Relaxed structures: I4/mcm Mo5Si3(101) on P21/c MoO2(010)

2 cells of Mo5Si3(101) on 4 of MoO2(010), with [010] along [102]; the film is strained by +2.8% and +0.8% in the plane and −1.2% along its normal. The learned potential PET-MAD placed the film on the substrate, for up to three pairs of terminations. DFT then relaxed up to 6 Å on each side of the interface, with the rest of the substrate held and the rest of the film rigid, and the same atoms of each slab alone.

The strained slab of I4/mcm Mo5Si3(101) alone (60 Mo and 36 Si atoms), relaxed in r2SCAN+rVV10:
96
Lattice="0.1365 9.7422 0 -11.0676 0 0 0 0 25.6" pbc="T T F"
Si -1.884 0.039 6.842
Si -7.35 4.909 6.842
Si -9.344 1.713 6.974
Mo -3.781 1.71 7.041
Mo -9.245 6.581 7.041
Si -3.743 6.584 6.974
Mo -6.839 2.445 7.183
Mo -1.237 7.317 7.183
Si -5.986 0.009 7.324
Mo -0.832 2.331 7.346
Si -0.385 4.88 7.324
Mo -6.298 7.202 7.346
Mo -5.074 4.511 7.916
Mo -10.54 9.382 7.916
Mo -9.263 3.96 8.365
Mo -3.66 8.831 8.365
Si -2.9 3.38 8.686
Si -8.367 8.25 8.688
Mo -7.968 0.979 9.088
Mo -4.94 1.713 9.081
Mo -2.367 5.85 9.088
Mo -10.406 6.584 9.081
Si -10.434 1.794 9.196
Si -4.833 6.665 9.196
Mo -1.979 1.017 9.346
Mo -7.444 5.887 9.346
Si -7.005 3.399 9.548
Si -1.403 8.271 9.549
Mo -0.695 3.946 9.895
Mo -6.16 8.817 9.895
Mo -4.837 4.43 10.579
Mo -10.302 9.301 10.579
Si -4.099 0.113 10.936
Si -9.565 4.984 10.936
Mo -9.08 2.537 11.205
Mo -3.478 7.408 11.205
Mo -6.095 1.754 11.324
Si -0.563 1.762 11.339
Si -6.028 6.633 11.339
Mo -0.493 6.625 11.324
Mo -3.12 2.501 11.417
Mo -8.585 7.372 11.417
Si -8.165 0.131 11.681
Si -2.562 5.002 11.681
Mo -7.314 4.434 12.066
Mo -1.712 9.305 12.066
Mo -0.443 3.94 12.731
Mo -5.909 8.811 12.731
Si -5.152 3.391 13.111
Si -10.617 8.262 13.111
Mo -10.246 1.009 13.37
Mo -4.644 5.88 13.37
Mo -7.243 1.756 13.476
Si -1.715 1.755 13.475
Si -7.18 6.627 13.475
Mo -1.641 6.628 13.476
Mo -4.263 1.004 13.581
Mo -9.729 5.875 13.581
Si -9.256 3.38 13.78
Si -3.654 8.251 13.78
Mo -2.916 3.946 14.22
Mo -8.382 8.817 14.22
Mo -7.129 4.435 14.86
Mo -1.527 9.306 14.86
Si -6.385 0.091 15.267
Si -0.783 4.963 15.267
Mo -0.286 2.467 15.479
Mo -5.752 7.338 15.479
Si -2.876 1.758 15.623
Si -8.341 6.629 15.623
Mo -8.424 1.753 15.668
Mo -5.383 2.452 15.747
Mo -2.822 6.624 15.668
Mo -10.848 7.323 15.747
Si -10.44 0.096 15.881
Si -4.838 4.967 15.881
Mo -9.578 4.397 16.321
Mo -3.976 9.268 16.321
Mo -2.701 3.94 17.011
Mo -8.167 8.811 17.011
Mo -1.443 0.924 17.501
Si -7.455 3.254 17.517
Mo -6.909 5.795 17.501
Si -1.853 8.126 17.517
Mo -6.314 0.989 17.739
Mo -0.712 5.86 17.739
Mo -9.636 1.711 17.809
Mo -4.034 6.582 17.809
Si -3.884 1.835 17.949
Si -9.349 6.706 17.949
Si -0.51 3.294 18.105
Si -5.976 8.165 18.105
Mo -5.151 4.011 18.184
Mo -10.617 8.882 18.184
Mo -9.395 4.366 18.73
Mo -3.792 9.237 18.73
